Relaxed structures: Pmc21 AlGaN2(110) [wurtzite (10-10)] on P3121 Se(10-10)

2 cells of AlGaN2(110) on 3 of Se(10-10), with [001] along [0001]; the film is strained by +3.0% and −1.1% in the plane and −0.7% along its normal. The learned potential PET-MAD placed the film on the substrate, for up to three pairs of terminations. DFT then relaxed up to 6 Å on each side of the interface, with the rest of the substrate held and the rest of the film rigid, and the same atoms of each slab alone.

The interface (28 Al, 28 Ga, 56 N and 54 Se atoms), relaxed in r2SCAN+rVV10:
166
Lattice="0 5.0312 0 -12.9359 0 0 0 0 53.76" pbc="T T F"
Se -10.334 4.926 6.936
Se -6.022 4.926 6.936
Se -1.71 4.926 6.936
Se -11.751 1.598 7.716
Se -7.439 1.598 7.716
Se -3.127 1.598 7.716
Se -10.316 3.26 8.631
Se -6.005 3.26 8.631
Se -1.692 3.26 8.631
Se -12.48 5.018 10.816
Se -8.168 5.018 10.816
Se -3.856 5.018 10.816
Se -9.606 1.677 11.661
Se -5.294 1.677 11.661
Se -0.982 1.677 11.661
Se -12.445 3.354 12.512
Se -8.133 3.354 12.512
Se -3.821 3.354 12.512
Se -10.289 0 14.544
Se -5.977 0 14.544
Se -1.665 0 14.544
Se -11.762 1.677 15.395
Se -7.45 1.677 15.395
Se -3.138 1.677 15.395
Se -10.289 3.354 16.246
Se -5.977 3.354 16.246
Se -1.665 3.354 16.246
Se -12.445 0 18.279
Se -8.133 0 18.279
Se -3.821 0 18.279
Se -9.606 1.677 19.129
Se -5.294 1.677 19.129
Se -0.982 1.677 19.129
Se -12.445 3.354 19.98
Se -8.133 3.354 19.98
Se -3.821 3.354 19.98
Se -10.289 0 22.013
Se -5.977 0 22.013
Se -1.665 0 22.013
Se -11.783 1.68 22.83
Se -7.417 1.672 22.909
Se -3.118 1.673 22.912
Se -5.932 3.349 23.713
Se -10.334 3.36 23.718
Se -1.659 3.368 23.724
Se -12.371 0.247 25.838
Se -3.942 0.01 26.035
Se -8.108 4.776 25.958
Se -5.585 1.585 26.567
Se -9.567 1.404 26.664
Se -0.601 1.888 26.973
Se -11.814 3.52 27.492
Se -4.28 3.309 27.721
Se -8.105 3.033 27.83
N -11.509 1.46 29.828
N -8.326 1.535 29.81
N -5.014 1.447 29.862
N -1.875 1.508 29.915
Al -11.574 4.692 29.905
Ga -8.334 4.685 29.862
Al -5.062 4.676 29.9
Ga -1.853 4.729 30.088
Al -9.954 2.086 30.605
Ga -6.647 2.069 30.611
Ga -0.198 2.067 30.618
N -9.975 3.986 30.603
N -6.669 4.04 30.645
Al -3.468 2.068 30.658
N -3.497 3.963 30.666
N -0.196 4.025 30.703
N -9.953 1.547 32.463
N -6.663 1.474 32.507
N -3.497 1.543 32.515
N -0.179 1.472 32.531
Ga -9.934 4.629 32.483
Al -6.699 4.623 32.484
Ga -3.48 4.631 32.535
Al -0.212 4.623 32.527
N -11.566 3.986 33.336
N -5.127 3.986 33.334
Al -11.542 2.094 33.358
Ga -8.303 2.093 33.357
Al -5.093 2.094 33.363
Ga -1.827 2.089 33.364
N -8.284 4.056 33.364
N -1.812 4.052 33.379
N -11.583 1.546 35.171
N -8.275 1.472 35.213
N -5.115 1.546 35.171
N -1.807 1.472 35.213
Ga -11.555 4.617 35.176
Al -8.312 4.614 35.184
Ga -5.087 4.617 35.176
Al -1.844 4.614 35.184
N -6.726 3.999 36.035
N -0.258 3.999 36.035
Ga -9.927 2.094 36.072
Al -6.7 2.107 36.066
Ga -3.459 2.094 36.072
Al -0.232 2.107 36.066
N -9.904 4.051 36.078
N -3.436 4.051 36.078
N -9.895 1.472 37.915
N -6.734 1.546 37.873
N -3.427 1.472 37.915
N -0.266 1.546 37.873
Al -9.931 4.614 37.885
Ga -6.707 4.617 37.877
Al -3.463 4.614 37.885
Ga -0.239 4.617 37.877
N -8.346 3.999 38.737
N -1.878 3.999 38.737
Ga -11.546 2.094 38.773
Al -8.32 2.107 38.768
Ga -5.078 2.094 38.773
Al -1.852 2.107 38.768
N -11.523 4.051 38.78
N -5.055 4.051 38.78
N -11.515 1.472 40.617
N -8.354 1.546 40.574
N -5.047 1.472 40.617
N -1.886 1.546 40.574
Al -11.551 4.614 40.587
Ga -8.326 4.617 40.579
Al -5.083 4.614 40.587
Ga -1.859 4.617 40.579
N -9.965 3.999 41.439
N -3.497 3.999 41.439
Al -9.939 2.107 41.47
Ga -6.698 2.094 41.475
Al -3.471 2.107 41.47
Ga -0.23 2.094 41.475
N -6.675 4.051 41.481
N -0.207 4.051 41.481
N -9.969 1.535 43.282
N -6.672 1.469 43.318
N -3.501 1.535 43.282
N -0.204 1.469 43.318
Ga -9.947 4.6 43.296
Al -6.697 4.603 43.293
Ga -3.479 4.6 43.296
Al -0.23 4.603 43.293
Al -11.56 2.113 44.126
Ga -8.314 2.117 44.123
Al -5.092 2.113 44.126
Ga -1.846 2.117 44.123
N -11.591 3.992 44.135
N -5.123 3.992 44.135
N -8.288 4.063 44.173
N -1.82 4.063 44.173
N -11.587 1.513 45.977
N -8.292 1.458 46.035
N -5.119 1.513 45.977
N -1.824 1.458 46.035
Ga -11.575 4.589 46.067
Al -8.307 4.6 46.051
Ga -5.107 4.589 46.067
Al -1.84 4.6 46.051
Ga -9.934 2.242 46.592
Al -6.711 2.233 46.594
Ga -3.466 2.242 46.592
Al -0.243 2.233 46.594
N -9.907 4.044 46.793
N -6.745 3.986 46.803
N -3.439 4.044 46.793
N -0.277 3.986 46.803

The strained slab of Pmc21 AlGaN2(110) [wurtzite (10-10)] alone (28 Al, 28 Ga and 56 N atoms), relaxed in r2SCAN+rVV10:
112
Lattice="0 5.0312 0 -12.9359 0 0 0 0 30.24" pbc="T T F"
N -11.502 1.43 6.641
N -5.034 1.43 6.641
N -8.338 1.493 6.656
N -1.87 1.493 6.656
Al -11.537 4.708 6.846
Ga -8.315 4.721 6.838
Al -5.069 4.708 6.846
Ga -1.847 4.721 6.838
Al -9.938 2.047 7.39
Ga -6.67 2.039 7.374
Al -3.47 2.047 7.39
Ga -0.203 2.039 7.374
N -9.955 3.937 7.413
N -3.487 3.937 7.413
N -6.662 3.995 7.469
N -0.194 3.995 7.469
N -6.655 1.444 9.311
N -0.187 1.444 9.311
N -9.959 1.518 9.277
N -3.491 1.518 9.277
Ga -9.931 4.606 9.316
Al -6.69 4.598 9.314
Ga -3.463 4.606 9.316
Al -0.222 4.598 9.314
Al -11.551 2.062 10.147
Ga -8.298 2.056 10.147
Al -5.083 2.062 10.147
Ga -1.83 2.056 10.147
N -11.575 3.958 10.123
N -5.107 3.958 10.123
N -8.28 4.021 10.165
N -1.812 4.021 10.165
N -8.272 1.445 12.006
N -1.804 1.445 12.006
N -11.579 1.518 11.963
N -5.112 1.518 11.963
Ga -11.552 4.59 11.968
Al -8.308 4.586 11.976
Ga -5.084 4.59 11.968
Al -1.84 4.586 11.976
N -6.723 3.972 12.828
N -0.255 3.972 12.828
Ga -9.923 2.066 12.864
Al -6.697 2.079 12.859
Ga -3.455 2.066 12.864
Al -0.229 2.079 12.859
N -9.9 4.023 12.87
N -3.432 4.023 12.87
N -9.892 1.445 14.707
N -3.424 1.445 14.707
N -6.731 1.518 14.665
N -0.263 1.518 14.665
Al -9.928 4.586 14.678
Ga -6.704 4.59 14.67
Al -3.46 4.586 14.678
Ga -0.236 4.59 14.67
N -8.342 3.972 15.529
N -1.874 3.972 15.529
Ga -11.543 2.066 15.566
Al -8.317 2.079 15.56
Ga -5.075 2.066 15.566
Al -1.849 2.079 15.56
N -11.52 4.023 15.572
N -5.052 4.023 15.572
N -11.512 1.445 17.409
N -5.044 1.445 17.409
N -8.351 1.518 17.366
N -1.883 1.518 17.366
Al -11.548 4.586 17.379
Ga -8.323 4.59 17.371
Al -5.08 4.586 17.379
Ga -1.855 4.59 17.371
N -9.962 3.972 18.231
N -3.494 3.972 18.231
Al -9.936 2.079 18.262
Ga -6.695 2.066 18.267
Al -3.468 2.079 18.262
Ga -0.227 2.066 18.267
N -6.672 4.023 18.274
N -0.204 4.023 18.274
N -6.668 1.441 20.11
N -0.201 1.441 20.11
N -9.966 1.508 20.074
N -3.498 1.508 20.074
Ga -9.944 4.572 20.088
Al -6.694 4.576 20.085
Ga -3.476 4.572 20.088
Al -0.226 4.576 20.085
Al -11.557 2.086 20.919
Ga -8.31 2.09 20.915
Al -5.089 2.086 20.919
Ga -1.842 2.09 20.915
N -11.588 3.965 20.927
N -5.12 3.965 20.927
N -8.285 4.035 20.965
N -1.817 4.035 20.965
N -8.288 1.431 22.827
N -1.82 1.431 22.827
N -11.584 1.486 22.77
N -5.116 1.486 22.77
Al -8.304 4.572 22.843
Al -1.836 4.572 22.843
Ga -11.572 4.561 22.859
Ga -5.104 4.561 22.859
Ga -9.931 2.214 23.385
Al -6.708 2.205 23.386
Ga -3.462 2.214 23.385
Al -0.24 2.205 23.386
N -9.904 4.016 23.585
N -6.741 3.958 23.595
N -3.436 4.016 23.585
N -0.273 3.958 23.595
